Relaxed surfaces of Sc2Ir3Al9 (Cmcm)

Miller indices refer to the conventional cell with roughly a = 12.8 Å, b = 7.4 Å, c = 9.2 Å. A slab's termination, or an adsorbate's site, needn't be the most stable one. Unless it was free, the lattice is the bulk crystal's, which may come from another functional.

A (110) slab (36 Al, 12 Ir and 8 Sc atoms), relaxed in r2SCAN:
56
Lattice="7.4284 0 0 0 9.2716 0 0 0 27.1284" pbc="T T F"
Al 0.455 6.954 7.462
Al 0.191 2.318 7.856
Al 5.111 0.728 8.192
Al 5.111 3.908 8.192
Al 2.465 5.233 8.183
Al 2.465 8.675 8.183
Ir 7.427 4.715 8.277
Sc 5.044 6.954 8.313
Ir 7.427 9.192 8.277
Al 3.451 2.318 9.646
Al 1.258 0.748 10.276
Al 1.258 3.888 10.276
Ir 3.752 4.639 10.306
Ir 3.752 9.269 10.306
Al 6.267 5.319 10.353
Sc 1.335 6.954 10.386
Al 6.267 8.588 10.353
Sc 6.216 2.318 10.504
Al 4.234 6.954 11.15
Ir 0.111 0.016 12.444
Sc 2.536 2.318 12.436
Ir 0.111 4.62 12.444
Al 4.972 0.518 12.484
Al 4.972 4.118 12.484
Al 2.506 5.316 12.488
Al 6.62 6.954 12.545
Al 2.506 8.592 12.488
Al 7.001 2.318 13.279
Al 4.239 6.954 13.849
Al 1.306 0.68 14.64
Al 4.62 2.318 14.583
Al 1.306 3.956 14.64
Al 6.268 5.154 14.644
Al 6.268 8.754 14.644
Ir 3.701 4.652 14.684
Sc 1.275 6.954 14.692
Ir 3.701 9.256 14.684
Al 7.005 2.318 15.978
Sc 5.024 6.954 16.625
Sc 2.477 2.318 16.742
Ir 0.06 0.003 16.822
Al 4.973 0.684 16.775
Al 4.973 3.952 16.775
Ir 0.06 4.633 16.822
Al 2.553 5.383 16.853
Al 2.553 8.524 16.853
Al 0.36 6.954 17.482
Sc 6.196 2.318 18.816
Ir 3.813 0.079 18.851
Al 1.347 0.597 18.945
Al 1.347 4.039 18.945
Ir 3.813 4.556 18.851
Al 6.129 5.364 18.936
Al 6.129 8.544 18.936
Al 3.621 6.954 19.273
Al 3.356 2.318 19.666

A (001) slab (36 Al, 12 Ir and 8 Sc atoms), relaxed in r2SCAN with the first 28 atoms held:
56
Lattice="7.4284 0 0 -3.6818 6.4518 0 0 0 31.8285" pbc="T T F"
Al 6.187 2.161 12.086
Al -1.19 6.445 12.086
Al 2.504 4.312 12.263
Ir 0 0 12.789
Ir 3.788 2.114 12.789
Ir -0.041 4.338 12.789
Al 1.242 2.139 13.315
Al 4.936 0.007 13.492
Al -2.44 4.291 13.492
Sc 2.42 0.031 15.107
Sc -1.172 2.117 15.107
Al 3.257 2.888 15.107
Al 0.894 4.26 15.107
Al 3.276 5.642 15.107
Al 4.936 0.007 16.722
Al -2.44 4.291 16.722
Al 1.242 2.139 16.899
Ir 0 0 17.425
Ir 3.788 2.114 17.425
Ir -0.041 4.338 17.425
Al 2.504 4.312 17.951
Al 6.187 2.161 18.128
Al -1.19 6.445 18.128
Al 0.47 0.81 19.743
Al 2.852 2.192 19.743
Al 0.49 3.564 19.743
Sc 4.919 4.335 19.743
Sc 1.327 6.421 19.743
Al 4.953 0.01 7.478
Al -2.446 4.307 7.478
Al 1.244 2.143 7.702
Ir 3.783 2.152 8.243
Ir -0.006 4.352 8.243
Ir 3.72 6.406 8.252
Al 2.494 4.295 8.577
Al 2.484 0.011 8.654
Al -1.221 2.163 8.654
Al 0.472 0.813 10.461
Al 2.847 2.18 10.478
Al 0.482 3.554 10.478
Sc 4.935 4.337 10.455
Sc 1.321 6.435 10.455
Al 6.174 2.159 21.323
Al -1.185 6.432 21.323
Al 2.508 4.319 21.552
Ir 3.79 2.093 22.044
Ir -0.06 4.329 22.044
Ir 0.006 0.01 22.051
Al 1.256 2.163 22.496
Al 4.944 4.29 22.744
Al 1.276 6.421 22.744
Sc 2.393 0.05 24.281
Sc -1.142 2.103 24.281
Al 3.261 2.899 24.445
Al 0.902 4.27 24.445
Al 3.285 5.657 24.531

A (100) slab (36 Al, 12 Ir and 8 Sc atoms), relaxed in r2SCAN with the first 20 atoms held:
56
Lattice="7.4608 0 0 0 9.2716 0 0 0 26.3818" pbc="T T F"
Ir 0 0 11.66
Al 2.485 0.703 11.715
Al 2.485 3.933 11.715
Ir 0 4.636 11.66
Al 4.976 5.339 11.715
Al 4.976 8.569 11.715
Sc 4.972 2.318 11.797
Sc 2.488 6.954 11.797
Al 0.403 2.318 12.508
Al 7.058 6.954 12.508
Ir 3.73 0 13.874
Al 6.204 0.526 13.874
Al 2.794 2.318 13.874
Al 6.204 4.11 13.874
Ir 3.73 4.636 13.874
Al 1.256 5.162 13.874
Al 4.667 6.954 13.874
Al 1.256 8.745 13.874
Al 0.403 2.318 15.24
Al 7.058 6.954 15.24
Al 7.374 2.318 6.955
Al 0.087 6.954 6.955
Al 2.373 0.61 7.475
Al 2.373 4.026 7.475
Al 5.087 5.245 7.475
Al 5.087 8.662 7.475
Ir 0 0 7.575
Ir 0 4.636 7.575
Al 3.995 2.318 8.936
Al 3.466 6.954 8.936
Ir 3.73 0 9.63
Al 6.226 0.77 9.587
Al 6.226 3.866 9.587
Ir 3.73 4.636 9.63
Al 1.234 5.406 9.587
Al 1.234 8.502 9.587
Sc 1.219 2.318 9.653
Sc 6.242 6.954 9.653
Sc 4.979 2.318 15.837
Sc 2.481 6.954 15.837
Al 2.503 0.678 16.045
Al 2.503 3.957 16.045
Al 4.958 5.314 16.045
Al 4.958 8.593 16.045
Ir 0 0 16.144
Ir 0 4.636 16.144
Sc 1.196 2.318 17.995
Sc 6.264 6.954 17.995
Ir 3.73 0 18.083
Ir 3.73 4.636 18.083
Al 6.129 0.787 18.177
Al 6.129 3.849 18.177
Al 1.331 5.422 18.177
Al 1.331 8.485 18.177
Al 3.971 2.318 18.769
Al 3.489 6.954 18.769

A (001) slab (72 Al, 24 Ir and 16 Sc atoms), relaxed in r2SCAN:
112
Lattice="7.4608 0 0 0 12.8477 0 0 0 33.4433" pbc="T T F"
Al 0.977 0 7.268
Al 3.336 1.271 7.576
Al 3.336 11.577 7.576
Sc 6.263 1.8 7.854
Sc 6.263 11.048 7.854
Al 1.299 2.211 9.041
Al 1.299 10.637 9.041
Al 4.992 4.361 9.095
Al 4.992 8.487 9.095
Al 1.258 6.424 9.239
Al 4.964 0 9.742
Ir 7.424 4.201 9.749
Ir 7.424 8.647 9.749
Ir 7.44 0 9.763
Ir 3.78 2.235 9.779
Ir 3.78 10.613 9.779
Ir 3.779 6.424 9.912
Al 6.254 6.424 10.245
Al 2.402 0 10.303
Al 2.469 4.298 10.313
Al 2.469 8.55 10.313
Al 6.258 2.237 10.645
Al 6.258 10.61 10.645
Al 6.604 0 12.102
Al 4.11 1.395 12.097
Sc 1.284 2.123 12.107
Sc 4.915 4.42 12.117
Al 0.383 5.047 12.058
Al 2.719 6.424 12.104
Al 0.383 7.801 12.058
Sc 4.915 8.427 12.117
Sc 1.284 10.724 12.107
Al 4.11 11.452 12.097
Al 6.213 2.171 13.685
Al 2.465 4.28 13.732
Al 2.465 8.568 13.732
Al 6.213 10.677 13.685
Al 2.461 0 13.904
Al 6.208 6.424 13.891
Ir 7.451 0 14.405
Ir 3.719 2.21 14.395
Ir 7.45 4.212 14.403
Ir 3.718 6.424 14.416
Ir 7.45 8.636 14.403
Ir 3.719 10.637 14.395
Al 4.983 0 14.941
Al 1.245 6.424 14.956
Al 1.231 2.165 15.12
Al 4.964 4.263 15.116
Al 4.964 8.584 15.116
Al 1.231 10.683 15.12
Al 0.924 0 16.721
Al 3.32 1.371 16.719
Sc 6.209 2.079 16.709
Sc 2.478 4.345 16.734
Al 7.05 5.053 16.724
Al 4.654 6.424 16.723
Al 7.05 7.795 16.724
Sc 2.478 8.503 16.734
Sc 6.209 10.769 16.709
Al 3.32 11.477 16.719
Al 1.233 2.161 18.327
Al 4.961 4.259 18.324
Al 4.961 8.588 18.324
Al 1.233 10.687 18.327
Al 4.975 0 18.487
Al 1.253 6.424 18.502
Ir 7.449 0 19.027
Ir 3.72 2.212 19.04
Ir 7.45 4.213 19.048
Ir 3.721 6.424 19.038
Ir 7.45 8.634 19.048
Ir 3.72 10.636 19.04
Al 6.192 6.424 19.539
Al 2.478 0 19.552
Al 6.196 2.144 19.712
Al 6.196 10.704 19.712
Al 2.482 4.253 19.758
Al 2.482 8.595 19.758
Al 6.449 0 21.339
Sc 1.185 2.004 21.326
Sc 5.015 4.3 21.337
Al 0.379 5.028 21.346
Al 2.874 6.424 21.341
Al 0.379 7.819 21.346
Sc 5.015 8.547 21.337
Sc 1.185 10.844 21.326
Al 4.114 1.377 21.386
Al 4.114 11.471 21.386
Al 2.528 4.186 22.798
Al 2.528 8.661 22.798
Al 6.199 2.126 23.13
Al 6.133 6.424 23.14
Al 6.199 10.721 23.13
Al 2.524 0 23.199
Ir 0.048 0 23.531
Ir 3.694 2.223 23.694
Ir 0.05 4.189 23.665
Al 1.234 6.424 23.702
Ir 3.71 6.424 23.68
Ir 0.05 8.659 23.665
Ir 3.694 10.625 23.694
Al 4.988 0 24.204
Al 1.262 2.063 24.348
Al 1.262 10.785 24.348
Al 5.029 4.213 24.402
Al 5.029 8.635 24.402
Sc 2.532 4.624 25.589
Sc 2.532 8.224 25.589
Al 7.066 5.153 25.867
Al 7.066 7.695 25.867
Al 4.707 6.424 26.176
